Relaxed surfaces of C9Ti10Bi (P3m1)

Miller indices refer to the conventional cell with roughly a = 3.1 Å, c = 26.7 Å. A slab's termination, or an adsorbate's site, needn't be the most stable one. Unless it was free, the lattice is the bulk crystal's, which may come from another functional.

A (01-13) slab (4 Bi, 36 C and 40 Ti atoms), relaxed in r2SCAN with the first 46 atoms held:
80
Lattice="3.1006 0 0 -1.5503 28.0953 0 0 0 29.4702" pbc="T T F"
C 0 2.888 11.881
Ti 1.55 24.529 11.944
C 1.55 18.021 12.023
C 1.55 10.845 12.302
Ti 1.55 4.339 12.381
C 0 25.979 12.444
Ti 0 19.567 12.495
C 0 5.779 12.884
Ti 0 12.11 12.858
Ti 1.55 27.419 12.948
Bi 1.55 14.647 13.033
C 1.55 20.96 13.012
C 1.55 0.771 13.449
Ti 1.55 7.217 13.388
Ti 0 22.421 13.509
Ti 0 2.218 13.95
C 0 8.677 13.885
Ti 1.55 17.52 14.042
C 1.55 23.859 14.013
Ti 1.55 10.071 14.403
C 1.55 3.658 14.453
Ti 0 25.299 14.517
C 0 18.791 14.596
C 0 11.615 14.875
Ti 0 5.109 14.954
C 1.55 26.749 15.017
Ti 1.55 20.337 15.067
Ti 1.55 12.88 15.431
Ti 1.55 0.094 15.52
C 1.55 6.549 15.457
Bi 0 15.417 15.606
C 0 21.73 15.585
C 0 1.541 16.021
Ti 0 7.987 15.961
Ti 1.55 23.191 16.082
Ti 1.55 2.988 16.522
C 1.55 9.447 16.458
Ti 0 18.289 16.614
C 0 24.629 16.586
C 0 4.428 17.026
Ti 0 10.84 16.975
Ti 1.55 26.069 17.089
C 1.55 19.561 17.168
C 1.55 12.385 17.447
Ti 1.55 5.879 17.526
C 0 27.519 17.589
Ti 0 18.275 7.563
C 1.55 19.538 7.846
Ti 0 21.02 8.539
C 1.55 22.408 8.893
Ti 1.55 16.074 8.997
C 0 17.378 9.406
Ti 0 23.822 9.497
Bi 0 13.767 9.914
C 1.55 25.273 9.884
Ti 1.55 18.844 9.999
C 0 20.263 10.461
Ti 0 26.666 10.486
C 0 0.04 10.89
Ti 1.55 21.678 10.997
Ti 0 16.735 11.409
Ti 1.55 1.434 11.482
C 0 23.123 11.453
Ti 0 0.877 17.988
C 0 7.281 18.015
Ti 0 13.666 18.081
Ti 1.55 8.725 18.469
C 1.55 2.27 18.579
Bi 1.55 16.34 18.859
Ti 0 3.738 18.983
C 0 10.139 19.006
Ti 1.55 11.548 19.482
C 1.55 5.126 19.583
Ti 0 6.577 19.971
C 0 13.023 20.081
C 1.55 7.98 20.573
Ti 1.55 14.233 20.686
Ti 0 9.367 20.926
C 1.55 10.824 21.631
Ti 0 12.083 21.935

A (01-12) slab (4 Bi, 36 C and 40 Ti atoms), relaxed in r2SCAN with the first 31 atoms held:
80
Lattice="3.1006 0 0 0 27.4462 0 0 0 25.1424" pbc="T T F"
C 1.55 22.409 10.62
C 0 17.309 10.725
Ti 1.55 11.346 11.002
Ti 0 6.424 11.071
Ti 1.55 1.395 11.162
Ti 1.55 18.804 11.339
Ti 0 23.796 11.256
Bi 0 13.855 11.414
C 1.55 7.832 11.703
C 0 2.781 11.798
C 1.55 25.193 11.89
C 0 20.142 11.985
Ti 0 9.17 12.349
Ti 1.55 4.179 12.432
Ti 0 26.579 12.526
Ti 1.55 21.55 12.617
Ti 0 16.62 12.687
C 1.55 10.663 12.963
C 0 5.565 13.068
C 1.55 0.527 13.16
C 0 22.935 13.253
C 1.55 17.835 13.358
Ti 0 11.871 13.635
Ti 1.55 6.949 13.704
Ti 0 1.921 13.795
Ti 1.55 24.321 13.889
Bi 1.55 14.381 14.047
Ti 0 19.329 13.972
C 0 8.357 14.336
C 1.55 3.307 14.431
C 0 25.718 14.523
Ti 0 15.735 7.562
Ti 1.55 20.665 7.581
C 1.55 9.722 7.826
Bi 1.55 13.344 7.901
C 0 21.871 7.95
C 0 4.798 7.989
C 1.55 16.945 8.022
C 1.55 27.179 8.099
Ti 0 10.736 8.246
Ti 1.55 5.934 8.545
Ti 0 0.916 8.642
Ti 1.55 23.333 8.766
Ti 0 18.242 8.853
C 0 7.318 9.119
C 1.55 2.267 9.196
C 1.55 19.659 9.325
C 0 24.596 9.262
Ti 1.55 8.646 9.664
Ti 0 3.658 9.795
Ti 1.55 26.075 9.874
Ti 1.55 16.037 10.035
Ti 0 21.022 10.07
C 0 10.201 10.311
C 1.55 5.039 10.455
C 0 27.44 10.538
C 1.55 20.675 14.604
Ti 1.55 9.749 14.929
Ti 0 4.726 14.977
Ti 1.55 27.091 15.068
Ti 0 22.052 15.287
Ti 1.55 17.145 15.391
C 0 11.204 15.613
C 1.55 6.095 15.739
C 0 1.06 15.846
C 1.55 23.527 15.884
C 0 18.286 15.953
Ti 0 7.537 16.216
Ti 1.55 2.46 16.291
Ti 1.55 12.445 16.263
Ti 0 24.795 16.376
Ti 1.55 19.84 16.535
C 1.55 8.897 16.996
C 0 20.934 17.04
C 0 3.856 17.075
C 1.55 26.257 17.184
Bi 0 14.856 17.297
Ti 0 10.179 17.402
Ti 1.55 5.103 17.476
Ti 0 0.014 17.568

A (01-11) slab (4 Bi, 36 C and 40 Ti atoms), relaxed in r2SCAN with the first 29 atoms held:
80
Lattice="3.1006 0 0 -1.5503 27.0493 0 0 0 25.0515" pbc="T T F"
Ti 0 1.593 10.823
C 1.55 10.376 10.846
C 0 19.905 10.795
Ti 1.55 6.607 11.222
Ti 0 16.331 11.151
C 1.55 24.94 11.192
C 1.55 2.911 11.591
Ti 0 11.512 11.632
Ti 1.55 21.244 11.561
C 1.55 17.474 11.937
C 0 7.947 11.988
Ti 0 26.258 11.96
Bi 1.55 13.97 12.286
C 0 22.56 12.329
Ti 0 4.24 12.358
C 0 0.534 12.727
Ti 0 18.902 12.694
Ti 1.55 9.216 12.761
C 1.55 5.558 13.126
Ti 1.55 23.878 13.097
Ti 1.55 1.86 13.495
C 0 10.642 13.518
C 1.55 20.171 13.467
Ti 1.55 16.598 13.823
Ti 0 6.874 13.894
C 0 25.207 13.864
Ti 0 21.511 14.233
C 0 3.178 14.263
Ti 1.55 11.779 14.304
C 0 0.219 7.604
Ti 1.55 8.727 7.637
Ti 0 18.415 7.573
C 1.55 5.278 7.952
Ti 1.55 23.462 7.993
C 0 9.987 8.119
C 1.55 19.649 8.089
Ti 1.55 1.359 8.25
C 0 24.586 8.5
Ti 1.55 16.098 8.565
Ti 0 6.294 8.68
Bi 0 13.653 8.682
C 0 2.652 8.946
Ti 1.55 11.197 8.894
Ti 0 20.904 9.03
C 1.55 7.719 9.34
C 0 17.253 9.274
Ti 1.55 26.072 9.275
C 1.55 22.279 9.605
Ti 1.55 3.962 9.664
C 1.55 0.26 10.059
Ti 0 8.954 10.146
Ti 1.55 18.589 10.089
C 0 5.285 10.465
Ti 0 23.642 10.498
C 0 17.687 14.61
Ti 1.55 26.485 14.555
C 1.55 8.204 14.656
Ti 1.55 4.544 14.946
C 1.55 22.832 14.991
C 1.55 0.821 15.449
Ti 0 9.475 15.448
Bi 0 14.189 15.425
Ti 1.55 19.154 15.417
C 0 5.769 15.846
Ti 0 24.062 15.789
Ti 0 2.151 16.006
C 0 20.418 16.08
C 1.55 10.963 16.191
Ti 1.55 7.246 16.496
Ti 0 16.885 16.605
C 1.55 25.559 16.556
Ti 1.55 21.748 16.814
C 1.55 3.441 16.968
C 0 8.389 17.087
Ti 0 11.866 17.077
C 1.55 17.824 17.135
Ti 0 26.677 17.068
C 0 22.871 17.432
Ti 0 4.631 17.46
Bi 1.55 13.922 18.648
